Relaxed structures from a DFT study of the aqueous equilibrium [Zr(OH)2(H2O)6]²⁺ + C2H4O2 ⇌ [Zr(C2H3O2)(OH)(H2O)6]²⁺ + H2O; ligand, in any protonation state: acetate

They can include metastable forms and fragments. Learned potentials proposed many of the starting structures.

A dissolved species (2 C, 14 H, 8 O and 1 Zr atoms, charge +2, singlet), relaxed in B3LYP-D4 in a continuum of water:
25
pbc="F F F"
Zr -0.59 -0.23 -0.297
O 1.41 0.739 -0.194
C 1.595 0.506 1.057
C 2.861 0.916 1.729
O 0.664 -0.102 1.664
H 3.646 0.199 1.438
H 3.169 1.911 1.379
H 2.748 0.899 2.82
O -1.458 1.485 0.878
O -1.765 -1.293 1.341
O -2.209 -0.808 -1.259
O 0.409 -0.83 -2.272
O 0.415 -2.232 -0.087
O -0.836 1.608 -1.641
H -1.82 1.341 1.769
H -2.039 2.116 0.422
H -2.732 -1.312 1.248
H -1.572 -1.076 2.269
H -2.439 -0.685 -2.191
H 1.26 -0.403 -2.472
H -0.136 -0.744 -3.072
H 0.173 -2.812 0.655
H 0.495 -2.787 -0.881
H -0.036 2.144 -1.781
H -1.214 1.448 -2.522

A dissolved species (2 C, 16 H, 9 O and 1 Zr atoms, charge +2, singlet), relaxed in B3LYP-D4 in a continuum of water:
28
pbc="F F F"
Zr 0.265 0.433 0.43
O -1.246 -0.55 -0.658
C -1.477 -1.24 -1.732
C -2.92 -1.572 -1.994
O -0.568 -1.612 -2.496
H -3.035 -2.131 -2.931
H -3.505 -0.64 -2.034
H -3.309 -2.166 -1.153
O 1.45 -0.532 -1.302
O 0.799 1.007 2.639
O 0.214 1.736 -1.476
O 2.252 1.526 0.391
O 1.539 -1.276 1.324
O -0.909 1.954 0.926
O -1.018 -0.813 1.9
H 0.239 2.7 -1.363
H 0.671 1.947 2.849
H 2.199 -1.113 -1.102
H 2.751 1.544 -0.443
H -1.109 -0.433 2.79
H -1.46 2.441 0.296
H 2.506 -1.237 1.238
H 1.652 0.748 3.025
H 2.9 1.402 1.105
H 0.802 -1.053 -1.875
H 1.355 -1.589 2.225
H 0.876 1.516 -2.153
H -1.915 -0.995 1.574

A dissolved species (2 C, 12 H, 7 O and 1 Zr atoms, charge +2, singlet), relaxed in B3LYP-D4 in a continuum of water:
22
pbc="F F F"
Zr -0.2 0.384 -0.498
O 0.656 0.641 1.535
C -0.267 -0.05 2.087
C -0.3 -0.315 3.548
O -1.148 -0.522 1.29
H 0.273 0.445 4.095
H -1.338 -0.366 3.902
H 0.167 -1.301 3.718
O -1.823 -0.947 -1.241
O 1.03 -1.508 -0.702
O 1.792 1.344 -0.77
O 0.02 0.402 -2.744
O -1.205 1.993 -0.59
H -1.863 -1.234 -2.169
H -2.196 -1.657 -0.691
H 1.986 -1.503 -0.877
H 0.672 -2.336 -1.063
H 2.453 1.316 -0.057
H 2.271 1.317 -1.616
H 0.691 -0.16 -3.169
H 0.021 1.254 -3.212
H -1.692 2.805 -0.777

A dissolved species (2 C, 14 H, 8 O and 1 Zr atoms, charge +2, singlet), relaxed in B3LYP-D4 in a continuum of water:
25
pbc="F F F"
Zr -0.163 -0.282 0.612
O -0.691 1.365 -0.954
C 0.271 1.001 -1.694
C 0.615 1.696 -2.967
O 0.971 0.006 -1.279
H 0.857 0.957 -3.745
H -0.203 2.351 -3.29
H 1.518 2.303 -2.79
O -1.913 0.923 1.434
O -1.913 -1.099 -0.545
O -0.513 -1.197 2.318
O 0.743 1.609 1.427
O 2.022 -0.641 1.207
O 0.281 -2.417 -0.091
H -2.513 0.468 2.049
H -2.468 1.426 0.815
H -2.08 -2.056 -0.529
H -2.773 -0.648 -0.533
H -0.046 -1.943 2.721
H 0.164 2.312 1.767
H 1.495 1.524 2.038
H 2.191 -1.391 1.802
H 2.66 -0.72 0.478
H 0.894 -2.506 -0.841
H 0.592 -3.037 0.59

A dissolved species (2 C, 14 H, 8 O and 1 Zr atoms, charge +2, singlet), relaxed in B3LYP-D4 in a continuum of water:
25
pbc="F F F"
Zr 0.037 -0.589 -0.645
O 0.321 0.306 1.405
C -0.211 0.217 2.542
C 0.293 1.038 3.679
O -1.215 -0.567 2.757
H 1.391 1.014 3.69
H -0.017 2.082 3.504
H -0.119 0.691 4.634
O -1.365 -1.434 -2.22
O 0.898 -0.27 -2.864
O -1.458 -1.456 0.446
O 1.34 -2.003 -0.576
O 1.835 1.005 -0.573
O -1.041 1.371 -1.196
H -0.535 2.196 -1.285
H -2.025 -2.202 0.195
H 1.854 -0.423 -2.95
H 2.199 -2.333 -0.878
H 1.815 1.573 0.215
H -2.323 -1.503 -2.074
H 1.975 1.591 -1.335
H -1.449 -1.042 1.854
H -1.707 1.373 -1.904
H 0.729 0.601 -3.262
H -1.22 -1.237 -3.161

A dissolved species (2 C, 12 H, 7 O and 1 Zr atoms, charge +2, singlet), relaxed in B3LYP-D4 in a continuum of water:
22
pbc="F F F"
Zr -0.15 0.781 -0.999
O 0.174 -1.789 1.573
C 1.284 -1.297 1.083
C 2.603 -1.802 1.548
O 1.19 -0.425 0.203
H 2.865 -2.662 0.907
H 2.556 -2.148 2.589
H 3.366 -1.024 1.417
O -1.961 1.7 -1.903
O 0.965 2.384 -0.966
O -1.058 1.632 0.906
O -1.68 -0.82 -0.423
O 0.29 0.013 -2.712
H 0.324 -2.469 2.258
H -2.681 2.052 -1.352
H -2.364 1.328 -2.706
H 1.089 3.112 -0.341
H -0.955 2.565 1.153
H -1.893 1.32 1.292
H -1.475 -1.356 0.366
H -2.624 -0.595 -0.378
H 0.137 -0.499 -3.515

A dissolved species with 12 outer waters (2 C, 38 H, 20 O and 1 Zr atoms, charge +2, singlet), relaxed in B3LYP-D4 in a continuum of water:
61
pbc="F F F"
Zr 0.375 -0.216 -0.16
O 2.63 -0.14 0.058
C 2.649 -0.483 1.293
C 3.936 -0.571 2.04
O 1.527 -0.719 1.832
H 4.665 -1.149 1.454
H 4.338 0.449 2.154
H 3.788 -1.02 3.03
O 0.369 1.595 1.123
O -1.207 -0.766 1.396
O -1.408 0.121 -1.093
O 1.029 -1.034 -2.151
O 0.455 -2.417 -0.014
O 0.885 1.62 -1.422
H 0.011 1.468 2.041
H -0.08 2.414 0.758
H -2.11 -0.678 1.055
H -1.167 -0.219 2.236
H -1.363 0.551 -1.971
H 1.786 -0.607 -2.642
H 0.338 -1.218 -2.839
H 0.375 -2.833 0.882
H 0.015 -3.02 -0.686
H 1.842 1.838 -1.534
H 0.465 1.615 -2.314
O -0.803 -3.969 -1.736
H -1.595 -3.402 -1.898
H -1.139 -4.764 -1.294
O -0.836 -1.377 -4.097
H -1.621 -1.708 -3.6
H -0.667 -2.013 -4.808
O 3.598 1.827 -1.536
H 4.196 2.547 -1.288
H 3.6 1.18 -0.798
O -3.297 2.225 2.849
H -4.087 1.77 3.177
H -3.29 2.063 1.876
O -2.669 -2.031 -2.172
H -3.636 -2 -2.138
H -2.333 -1.255 -1.653
O -0.09 0.394 5.884
H -0.521 -0.382 6.276
H -0.236 1.105 6.529
O -1.025 3.705 0.312
H -1.855 3.193 0.152
H -0.761 4.039 -0.559
O 3.06 0.017 -3.542
H 3.382 0.754 -2.976
H 2.724 0.443 -4.346
O -0.951 0.96 3.353
H -1.813 1.446 3.347
H -0.689 0.778 4.288
O -3.08 1.904 0.111
H -2.528 1.198 -0.318
H -3.861 2.014 -0.451
O -0.703 1.313 -3.593
H -0.757 0.435 -4.03
H -1.207 1.933 -4.14
O 0.603 -3.269 2.551
H -0.231 -3.274 3.046
H 0.979 -2.38 2.699

A dissolved species with 12 outer waters (2 C, 38 H, 20 O and 1 Zr atoms, charge +2, singlet), relaxed in B3LYP-D4 in a continuum of water:
61
pbc="F F F"
Zr 0.51 0.025 0.104
O 2.629 0.713 0.449
C 2.628 0.525 1.711
C 3.807 0.876 2.555
O 1.559 0.055 2.216
H 4.722 0.921 1.951
H 3.622 1.871 2.994
H 3.914 0.158 3.38
O -0.084 1.95 1.036
O -1.123 -0.54 1.666
O -1.051 -0.345 -1.139
O 1.765 -0.868 -1.605
O 0.863 -2.083 0.596
O 0.805 1.719 -1.394
H -0.448 1.93 1.954
H -0.691 2.548 0.495
H -2.018 -0.66 1.263
H -1.244 0.125 2.394
H -1.193 0.23 -1.927
H 2.517 -1.471 -1.34
H 1.204 -1.403 -2.215
H 0.58 -2.45 1.477
H 0.994 -2.841 -0.037
H 1.653 1.698 -1.91
H 0.082 1.803 -2.064
O -1.764 3.463 -0.288
H -1.514 3.521 -1.224
H -2.614 2.96 -0.284
O -4.093 1.995 -0.351
H -4.863 2.271 0.168
H -3.938 1.04 -0.138
O 1.228 -4.069 -1.155
H 0.664 -3.687 -1.867
H 0.85 -4.934 -0.934
O 3.093 1.32 -2.776
H 2.838 0.39 -2.608
H 3.009 1.439 -3.735
O -1.246 1.532 -3.142
H -1.04 1.306 -4.06
H -2.152 1.945 -3.147
O -3.719 2.607 -3.004
H -3.985 2.368 -2.084
H -4.36 2.164 -3.58
O -0.066 -2.793 2.994
H -0.707 -2.076 2.817
H -0.593 -3.606 3.022
O -3.353 -0.59 0.115
H -2.583 -0.596 -0.521
H -3.897 -1.364 -0.094
O -0.188 -2.402 -2.783
H -0.549 -2.36 -3.681
H -0.725 -1.785 -2.233
O 0.919 0.354 4.866
H 1.254 0.139 3.964
H 0.713 -0.503 5.271
O -1.133 1.434 3.485
H -1.897 1.804 3.951
H -0.488 1.113 4.167
O 3.63 -2.672 -0.98
H 2.979 -3.399 -1.081
H 4.285 -2.813 -1.68

A dissolved species with 12 outer waters (2 C, 36 H, 19 O and 1 Zr atoms, charge +2, singlet), relaxed in B3LYP-D4 in a continuum of water:
58
pbc="F F F"
Zr -1.254 -0.123 0.414
O -0.683 0.273 2.553
C -1.358 -0.712 3.002
C -1.449 -1.008 4.459
O -1.977 -1.405 2.129
H -2.305 -0.442 4.863
H -1.631 -2.077 4.624
H -0.54 -0.675 4.976
O -2.233 -1.924 -0.442
O 0.604 -1.394 0.204
O 0.121 1.589 0.417
O -0.874 0.162 -1.797
O -2.794 0.997 0.243
H -2.11 -2.102 -1.407
H -2.031 -2.794 0.011
H 1.49 -0.959 0.051
H 0.572 -2.187 -0.402
H 0.931 1.596 0.996
H 0.31 2.157 -0.384
H 0.086 0.249 -2.061
H -1.322 0.956 -2.197
H -3.296 1.73 -0.196
O 1.677 0.586 -2.504
H 2.261 0.295 -1.763
H 2.04 0.197 -3.313
O -1.79 2.495 -2.792
H -0.926 2.893 -2.513
H -1.834 2.594 -3.755
O -1.444 -2.29 -3.016
H -1.954 -2.455 -3.824
H -1.24 -1.333 -2.999
O 2.39 1.5 1.83
H 2.384 0.924 2.645
H 2.843 2.321 2.071
O 2.935 -0.169 -0.213
H 2.919 0.495 0.522
H 3.75 -0.682 -0.111
O 2.082 5.333 -1.429
H 2.485 5.676 -2.243
H 2.825 5.236 -0.812
O 2.311 -0.192 3.914
H 3.191 -0.408 4.256
H 1.966 -1.039 3.53
O -1.392 -4.256 0.535
H -1.943 -5.024 0.321
H -0.674 -4.256 -0.135
O 0.644 3.028 -1.759
H 1.193 2.339 -2.193
H 1.202 3.839 -1.665
O 0.43 -3.517 -1.415
H 1.234 -3.88 -1.816
H -0.142 -3.211 -2.155
O -3.899 3.031 -1.117
H -3.212 2.941 -1.821
H -4.741 2.835 -1.555
O 1.258 -2.448 2.76
H 1.006 -2.153 1.858
H 1.908 -3.153 2.619

A dissolved species with 12 outer waters (2 C, 36 H, 19 O and 1 Zr atoms, charge +2, singlet), relaxed in B3LYP-D4 in a continuum of water:
58
pbc="F F F"
Zr 0.157 0.43 0.932
O 1.301 0.347 2.9
C 0.468 -0.446 3.443
C 0.617 -0.944 4.837
O -0.516 -0.8 2.705
H 1.481 -0.484 5.33
H -0.306 -0.732 5.397
H 0.738 -2.039 4.806
O -1.678 -0.583 0.325
O 1.255 -1.43 0.324
O 2.039 1.428 0.534
O -0.017 0.798 -1.208
O -0.79 2.096 1.421
H -2.054 -0.488 -0.59
H -1.942 -1.503 0.625
H 1.899 -1.294 -0.424
H 0.706 -2.215 0.045
H 2.725 1.58 1.247
H 2.472 1.541 -0.359
H -0.026 0.012 -1.825
H 0.286 1.624 -1.693
H -1.71 2.305 1.636
O -4.507 -2.563 -0.932
H -4.739 -3.285 -1.535
H -3.955 -1.95 -1.465
O 3.08 1.697 -1.89
H 2.359 2.288 -2.226
H 3.913 2.183 -1.985
O 0.084 -1.428 -2.706
H 1.064 -1.391 -2.671
H -0.137 -2.149 -2.077
O -2.484 -3.041 0.84
H -3.334 -2.991 0.34
H -2.664 -3.042 1.81
O 2.741 -1.037 -1.902
H 3.559 -1.52 -2.089
H 2.959 -0.079 -1.987
O -0.474 4.021 -4.527
H -0.281 3.496 -5.32
H -1.442 3.999 -4.453
O -0.271 -3.377 -0.665
H -1.084 -3.415 -0.104
H 0.067 -4.282 -0.729
O -2.436 -2.666 3.537
H -3.185 -2.212 3.951
H -1.78 -1.959 3.349
O 0.798 3.038 -2.301
H 0.325 3.393 -3.091
H 0.578 3.622 -1.531
O 0.12 4.332 0
H 0.876 4.709 0.477
H -0.17 3.565 0.547
O 3.682 1.763 2.589
H 4.527 1.289 2.535
H 3.103 1.192 3.13
O -2.784 -0.666 -2.124
H -2.028 -0.873 -2.702
H -3.186 0.133 -2.501

A dissolved species with 12 outer waters (2 C, 40 H, 21 O and 1 Zr atoms, charge +2, singlet), relaxed in B3LYP-D4 in a continuum of water:
64
pbc="F F F"
Zr -0.61 -0.007 0.182
O -2.201 -1.011 -0.831
C -2.477 -1.76 -1.843
C -3.937 -1.927 -2.163
O -1.592 -2.322 -2.524
H -4.083 -2.597 -3.019
H -4.371 -0.938 -2.381
H -4.46 -2.324 -1.279
O 0.475 -0.994 -1.596
O 0.108 0.401 2.309
O -0.938 1.3 -1.646
O 1.394 0.879 -0.028
O 0.33 -1.891 0.916
O -1.609 1.692 0.831
O -2.109 -0.976 1.767
H -0.594 2.23 -1.538
H -0.156 1.254 2.684
H 1.287 -1.504 -1.366
H 1.71 1.16 -0.932
H -2.493 -0.273 2.37
H -2.186 2.108 0.173
H 1.195 -2.202 0.545
H 1.056 0.247 2.586
H 1.796 1.51 0.626
H -0.16 -1.623 -2.034
H 0.21 -2.221 1.845
H -0.584 1.013 -2.525
H -2.86 -1.367 1.292
O 2.796 -5.022 -1.353
H 3.421 -5.132 -2.087
H 3.117 -5.628 -0.666
O 2.502 -2.462 -0.511
H 2.669 -3.393 -0.809
H 3.364 -2.082 -0.285
O -0.497 -2.679 3.34
H -1.255 -2.129 3.052
H -0.113 -2.202 4.091
O 2.165 1.815 -2.399
H 1.593 1.426 -3.102
H 3.08 1.694 -2.693
O -2.943 1.15 3.127
H -2.311 1.292 3.868
H -2.506 1.562 2.342
O -0.588 -1.55 -5.018
H -1.01 -1.915 -4.211
H 0.126 -2.171 -5.229
O -1.11 1.493 5.207
H -0.318 0.964 5.022
H -0.779 2.402 5.283
O 2.452 2.654 1.703
H 3.136 3.216 1.308
H 1.62 3.193 1.709
O 0.232 3.722 -1.451
H 0.274 3.877 -0.482
H 1.092 3.33 -1.696
O 0.193 0.88 -4.088
H -0.025 -0.01 -4.471
H -0.125 1.53 -4.733
O 2.638 0.262 3.084
H 2.802 1.137 2.667
H 3.178 -0.365 2.577
O 0.03 3.781 1.36
H -0.618 3.033 1.257
H -0.424 4.472 1.864

A dissolved species with 12 outer waters (2 C, 40 H, 21 O and 1 Zr atoms, charge +2, singlet), relaxed in B3LYP-D4 in a continuum of water:
64
pbc="F F F"
Zr -0.465 -0.255 -0.476
O -2.294 -0.288 -1.66
C -2.995 -1.169 -2.305
C -4.423 -0.792 -2.597
O -2.524 -2.26 -2.677
H -4.956 -1.614 -3.09
H -4.435 0.097 -3.247
H -4.931 -0.518 -1.66
O -0.013 -1.694 -2.225
O 0.412 0.064 1.62
O 0.124 0.942 -2.371
O 1.732 -0.399 -0.541
O -0.275 -2.35 0.366
O -0.85 1.724 -0.018
O -2.19 -0.659 0.931
H 0.199 1.895 -2.203
H -0.167 0.632 2.176
H 0.63 -2.408 -2.027
H 2.215 -0.33 -1.402
H -2.011 -0.871 1.879
H -1.497 2.193 -0.576
H 0.36 -2.94 -0.106
H 1.303 0.497 1.678
H 2.172 -1.085 0.042
H -0.88 -2.116 -2.487
H -0.066 -2.459 1.334
H 0.976 0.677 -2.799
H -2.902 0.042 0.945
O -4.056 1.269 1.064
H -3.908 1.758 0.222
H -3.642 1.822 1.747
O 0.454 -2.611 2.938
H 0.298 -3.485 3.327
H -0.219 -2.019 3.342
O 3.436 2.713 -1.997
H 2.718 2.874 -1.338
H 3.364 3.438 -2.635
O -1.388 1.884 2.647
H -0.976 2.667 3.043
H -1.299 2.004 1.666
O 2.677 0.309 -2.921
H 3.198 -0.086 -3.636
H 3.079 1.191 -2.698
O 1.684 -3.592 -1.064
H 2.345 -3.3 -0.403
H 1.764 -4.555 -1.133
O 4.703 -0.398 1.854
H 4.086 0.367 1.775
H 5.382 -0.251 1.178
O 1.518 3.068 -0.034
H 0.627 2.622 -0.039
H 1.352 3.993 0.203
O 2.704 1.501 1.848
H 2.704 1.973 2.695
H 2.391 2.161 1.178
O -1.69 -0.909 3.627
H -1.643 0.062 3.705
H -2.413 -1.187 4.21
O 2.83 -2.206 1.07
H 2.192 -2.304 1.801
H 3.577 -1.655 1.42
O -3.28 2.284 -1.385
H -3.031 1.374 -1.665
H -3.786 2.665 -2.118
